Relaxed surfaces of Ti3CO2 (Fddd)

Miller indices refer to the conventional cell with roughly a = 6.1 Å, b = 8.6 Å, c = 18.3 Å. A slab's termination, or an adsorbate's site, needn't be the most stable one. Unless it was free, the lattice is the bulk crystal's, which may come from another functional.

A (010) slab with F added as an adsorbate (8 C, 1 F, 16 O and 24 Ti atoms), relaxed in RPBE with the first 24 atoms held:
49
Lattice="6.1877 0 0 -3.0938 9.206 0 0 0 21.4244" pbc="T T F"
C 2.298 0.781 5.999
C 2.342 3.822 5.999
O 5.374 0.726 6.19
O -0.734 3.877 6.19
O -0.746 6.924 6.181
O 2.293 6.885 6.181
Ti 0.919 2.31 6.307
Ti 3.722 2.293 6.307
Ti 0.913 5.232 6.349
Ti 3.813 5.281 6.334
Ti -2.266 8.528 6.334
Ti 0.634 8.577 6.349
Ti 2.282 0.701 8.24
Ti 2.358 3.902 8.24
Ti -0.919 6.912 8.323
Ti 2.466 6.897 8.323
Ti 5.481 0.7 8.445
O 0.791 2.3 8.4
O 3.849 2.303 8.4
Ti -0.84 3.903 8.445
O 0.774 5.41 8.42
C 3.873 5.361 8.382
C -2.326 8.448 8.382
O 0.773 8.399 8.42
O 2.327 0.801 10.514
C 5.429 0.76 10.542
C -0.779 3.836 10.536
Ti 3.94 5.288 10.472
O -0.763 6.906 10.507
O 2.301 6.884 10.529
Ti -2.383 8.498 10.479
Ti 0.635 2.323 10.587
Ti 4.027 2.298 10.586
O 2.321 3.832 10.616
Ti 0.705 5.295 10.653
Ti 0.819 8.497 10.679
Ti 2.476 0.64 12.579
Ti 5.368 0.669 12.587
Ti -0.739 3.915 12.581
Ti -0.636 6.948 12.601
Ti 2.168 6.903 12.611
O 3.895 2.238 12.67
O 0.796 2.33 12.684
O 3.794 5.335 12.675
O -2.273 8.489 12.74
Ti 2.157 3.981 12.916
C 0.734 5.404 12.867
C 0.799 8.433 12.915
F 2.407 3.688 14.717

A (010) slab with F added as an adsorbate (8 C, 1 F, 16 O and 24 Ti atoms), relaxed in RPBE with the first 24 atoms held:
49
Lattice="6.1877 0 0 -3.0938 9.206 0 0 0 21.4244" pbc="T T F"
C 2.298 0.781 5.999
C 2.342 3.822 5.999
O 5.374 0.726 6.19
O -0.734 3.877 6.19
O -0.746 6.924 6.181
O 2.293 6.885 6.181
Ti 0.919 2.31 6.307
Ti 3.722 2.293 6.307
Ti 0.913 5.232 6.349
Ti 3.813 5.281 6.334
Ti -2.266 8.528 6.334
Ti 0.634 8.577 6.349
Ti 2.282 0.701 8.24
Ti 2.358 3.902 8.24
Ti -0.919 6.912 8.323
Ti 2.466 6.897 8.323
Ti 5.481 0.7 8.445
O 0.791 2.3 8.4
O 3.849 2.303 8.4
Ti -0.84 3.903 8.445
O 0.774 5.41 8.42
C 3.873 5.361 8.382
C -2.326 8.448 8.382
O 0.773 8.399 8.42
O 2.311 0.763 10.481
O 2.33 3.84 10.481
Ti 3.973 5.31 10.487
O -0.75 6.906 10.524
O 2.297 6.903 10.524
Ti -2.426 8.499 10.487
C 5.405 0.763 10.589
Ti 0.618 2.293 10.551
Ti 4.022 2.31 10.551
C -0.764 3.84 10.589
Ti 0.736 5.308 10.674
Ti 0.811 8.501 10.674
Ti 2.383 0.604 12.536
O 3.629 2.229 12.527
O 1.012 2.374 12.527
Ti 2.258 3.999 12.536
Ti -0.634 6.883 12.62
Ti 2.181 6.926 12.62
Ti 5.245 0.767 12.698
Ti -0.605 3.836 12.698
O 3.864 5.327 12.742
O -2.318 8.482 12.742
C 0.782 5.374 12.908
C 0.765 8.435 12.908
F -0.773 2.302 14.232

A (103) slab (16 C, 32 O and 48 Ti atoms), relaxed in RPBE:
96
Lattice="8.7043 0 0 0 13.0727 0 0 0 21.448" pbc="T T F"
C 1.069 1.036 7.243
C 3.283 7.572 7.243
C 5.428 5.401 7.264
C 7.628 11.937 7.264
O 1.081 5.403 7.4
O 3.271 11.939 7.4
O 5.426 1.026 7.487
O 3.291 3.154 7.455
O 7.563 3.226 7.46
O 7.631 7.563 7.487
O 1.061 9.69 7.455
O 5.493 9.762 7.46
Ti 7.716 0.916 7.563
Ti 3.082 0.985 7.6
Ti 1.107 3.102 7.585
Ti 5.416 3.396 7.618
Ti 7.498 5.443 7.598
Ti 3.342 5.501 7.579
Ti 1.27 7.521 7.6
Ti 5.34 7.452 7.563
Ti 3.245 9.639 7.585
Ti 7.64 9.933 7.618
Ti 1.011 12.037 7.579
Ti 5.558 11.979 7.598
Ti 1.106 1.087 9.486
Ti 5.499 5.362 9.506
Ti 3.246 7.623 9.486
Ti 7.558 11.899 9.506
C 1.085 3.191 9.625
Ti 7.707 3.316 9.606
Ti 1.001 5.286 9.589
C 7.608 5.383 9.637
C 3.267 9.727 9.625
Ti 5.349 9.852 9.606
Ti 3.351 11.822 9.589
C 5.449 11.919 9.637
Ti 5.448 0.911 9.722
O 3.278 1.023 9.666
O 7.619 1.026 9.657
Ti 3.174 3.215 9.729
O 5.434 3.174 9.657
O 3.276 5.398 9.687
Ti 7.608 7.447 9.722
O 1.074 7.56 9.666
O 5.437 7.562 9.657
O 7.622 9.711 9.657
Ti 1.178 9.751 9.729
O 1.077 11.934 9.687
Ti 1.178 3.161 11.719
Ti 7.608 5.465 11.726
Ti 3.174 9.698 11.719
Ti 5.448 12.002 11.726
O 1.077 0.979 11.761
C 5.449 0.993 11.811
Ti 5.349 3.061 11.842
C 3.267 3.185 11.823
O 7.622 3.202 11.791
O 1.074 5.353 11.782
O 5.437 5.351 11.791
O 3.276 7.515 11.761
C 7.608 7.53 11.811
Ti 7.707 9.597 11.842
C 1.085 9.722 11.823
O 5.434 9.738 11.791
O 3.278 11.889 11.782
O 7.619 11.887 11.791
Ti 7.558 1.014 11.942
Ti 3.351 1.09 11.859
Ti 1.001 7.627 11.859
Ti 5.499 7.55 11.942
Ti 3.246 5.289 11.962
Ti 1.106 11.826 11.962
Ti 5.558 0.933 13.85
Ti 7.64 2.98 13.83
Ti 1.27 5.391 13.848
Ti 7.498 7.47 13.85
Ti 5.416 9.516 13.83
Ti 3.082 11.928 13.848
Ti 1.011 0.876 13.869
Ti 3.245 3.274 13.863
Ti 5.34 5.461 13.885
Ti 3.342 7.412 13.869
Ti 1.107 9.81 13.863
Ti 7.716 11.997 13.885
O 3.271 0.973 14.048
O 1.061 3.222 13.993
O 5.493 3.151 13.988
O 7.631 5.35 13.961
O 1.081 7.51 14.048
O 7.563 9.687 13.988
O 3.291 9.759 13.993
O 5.426 11.886 13.961
C 7.628 0.975 14.184
C 3.283 5.34 14.205
C 5.428 7.512 14.184
C 1.069 11.877 14.205

A (103) slab with F added as an adsorbate (16 C, 1 F, 32 O and 48 Ti atoms), relaxed in RPBE with the first 48 atoms held:
97
Lattice="8.7043 0 0 0 13.0727 0 0 0 21.448" pbc="T T F"
C 1.069 1.036 5.993
C 5.428 5.401 6.014
C 3.283 7.572 5.993
C 7.628 11.937 6.014
O 5.426 1.026 6.237
O 3.291 3.154 6.205
O 7.563 3.226 6.21
O 1.081 5.403 6.15
O 7.631 7.563 6.237
O 1.061 9.69 6.205
O 5.493 9.762 6.21
O 3.271 11.939 6.15
Ti 7.716 0.916 6.313
Ti 1.107 3.102 6.335
Ti 7.498 5.443 6.348
Ti 3.342 5.501 6.329
Ti 5.34 7.452 6.313
Ti 3.245 9.639 6.335
Ti 1.011 12.037 6.329
Ti 5.558 11.979 6.348
Ti 3.082 0.985 6.35
Ti 5.416 3.396 6.368
Ti 1.27 7.521 6.35
Ti 7.64 9.933 6.368
Ti 1.106 1.087 8.236
Ti 3.246 7.623 8.236
Ti 1.001 5.286 8.339
Ti 5.499 5.362 8.256
Ti 3.351 11.822 8.339
Ti 7.558 11.899 8.256
O 3.278 1.023 8.416
O 7.619 1.026 8.407
C 1.085 3.191 8.375
O 5.434 3.174 8.407
Ti 7.707 3.316 8.356
O 3.276 5.398 8.437
C 7.608 5.383 8.387
O 1.074 7.56 8.416
O 5.437 7.562 8.407
C 3.267 9.727 8.375
O 7.622 9.711 8.407
Ti 5.349 9.852 8.356
O 1.077 11.934 8.437
C 5.449 11.919 8.387
Ti 5.448 0.911 8.472
Ti 3.174 3.215 8.479
Ti 7.608 7.447 8.472
Ti 1.178 9.751 8.479
O 1.07 0.984 10.52
Ti 1.176 3.177 10.469
O 7.616 3.189 10.536
O 5.44 5.35 10.517
Ti 7.617 5.46 10.478
O 3.254 7.501 10.519
Ti 3.175 9.698 10.475
O 5.433 9.739 10.54
O 3.27 11.895 10.529
O 7.617 11.885 10.542
Ti 5.444 11.997 10.481
C 5.445 0.995 10.562
Ti 3.343 1.093 10.613
Ti 5.345 3.069 10.598
C 3.261 3.18 10.567
O 1.072 5.346 10.644
C 7.598 7.526 10.561
Ti 0.989 7.627 10.589
Ti 7.699 9.592 10.592
C 1.081 9.716 10.574
Ti 7.556 1.013 10.694
Ti 3.246 5.271 10.689
Ti 5.488 7.547 10.686
Ti 1.102 11.816 10.707
Ti 0.998 0.875 12.623
Ti 5.554 0.929 12.601
Ti 7.625 2.988 12.583
Ti 3.256 3.261 12.608
O 7.538 5.33 12.633
Ti 5.34 5.46 12.611
Ti 3.34 7.408 12.616
Ti 7.488 7.441 12.596
Ti 5.424 9.516 12.581
Ti 1.093 9.81 12.611
Ti 3.083 11.909 12.593
Ti 7.708 11.996 12.633
O 5.474 3.135 12.746
O 1.065 3.194 12.698
O 1.087 7.483 12.721
O 7.565 9.681 12.741
O 3.287 9.756 12.746
O 5.425 11.879 12.713
O 3.277 0.966 12.789
C 7.623 0.975 12.931
C 3.283 5.338 12.912
Ti 1.264 5.365 12.915
C 5.423 7.51 12.922
C 1.066 11.876 12.944
F 0.863 5.335 14.722

A (103) slab with F added as an adsorbate (16 C, 1 F, 32 O and 48 Ti atoms), relaxed in RPBE with the first 48 atoms held:
97
Lattice="8.7043 0 0 0 13.0727 0 0 0 21.448" pbc="T T F"
C 1.069 1.036 5.993
C 5.428 5.401 6.014
C 3.283 7.572 5.993
C 7.628 11.937 6.014
O 5.426 1.026 6.237
O 3.291 3.154 6.205
O 7.563 3.226 6.21
O 1.081 5.403 6.15
O 7.631 7.563 6.237
O 1.061 9.69 6.205
O 5.493 9.762 6.21
O 3.271 11.939 6.15
Ti 7.716 0.916 6.313
Ti 1.107 3.102 6.335
Ti 7.498 5.443 6.348
Ti 3.342 5.501 6.329
Ti 5.34 7.452 6.313
Ti 3.245 9.639 6.335
Ti 1.011 12.037 6.329
Ti 5.558 11.979 6.348
Ti 3.082 0.985 6.35
Ti 5.416 3.396 6.368
Ti 1.27 7.521 6.35
Ti 7.64 9.933 6.368
Ti 1.106 1.087 8.236
Ti 3.246 7.623 8.236
Ti 1.001 5.286 8.339
Ti 5.499 5.362 8.256
Ti 3.351 11.822 8.339
Ti 7.558 11.899 8.256
O 3.278 1.023 8.416
O 7.619 1.026 8.407
C 1.085 3.191 8.375
O 5.434 3.174 8.407
Ti 7.707 3.316 8.356
O 3.276 5.398 8.437
C 7.608 5.383 8.387
O 1.074 7.56 8.416
O 5.437 7.562 8.407
C 3.267 9.727 8.375
O 7.622 9.711 8.407
Ti 5.349 9.852 8.356
O 1.077 11.934 8.437
C 5.449 11.919 8.387
Ti 5.448 0.911 8.472
Ti 3.174 3.215 8.479
Ti 7.608 7.447 8.472
Ti 1.178 9.751 8.479
O 1.079 0.976 10.51
Ti 1.18 3.167 10.477
O 7.625 3.203 10.536
O 1.078 5.363 10.535
O 5.437 5.355 10.544
Ti 7.609 5.464 10.481
Ti 3.176 9.669 10.46
O 5.434 9.736 10.539
O 3.279 11.887 10.537
O 7.624 11.887 10.543
Ti 5.447 11.999 10.479
C 5.45 0.993 10.561
Ti 3.35 1.101 10.609
Ti 5.356 3.063 10.59
C 3.273 3.194 10.566
O 3.264 7.525 10.563
C 7.603 7.529 10.555
Ti 0.995 7.627 10.605
Ti 7.703 9.594 10.6
C 1.085 9.718 10.574
Ti 7.562 1.016 10.688
Ti 3.251 5.298 10.716
Ti 5.493 7.545 10.693
Ti 1.112 11.821 10.707
Ti 1.016 0.88 12.614
Ti 5.567 0.929 12.597
Ti 7.64 2.978 12.577
Ti 3.266 3.253 12.606
Ti 1.281 5.348 12.598
Ti 5.363 5.439 12.637
Ti 7.516 7.459 12.591
Ti 5.445 9.511 12.584
Ti 1.124 9.812 12.614
Ti 3.091 11.926 12.593
Ti 7.724 11.996 12.633
O 5.498 3.143 12.743
O 7.629 5.333 12.702
O 1.071 7.47 12.707
O 7.576 9.675 12.75
O 3.319 9.806 12.673
O 5.447 11.892 12.706
O 3.289 0.975 12.797
O 1.069 3.211 12.757
C 7.636 0.971 12.927
C 3.301 5.316 12.938
C 5.446 7.496 12.906
C 1.08 11.881 12.944
Ti 3.347 7.398 13.004
F 3.027 7.785 14.784
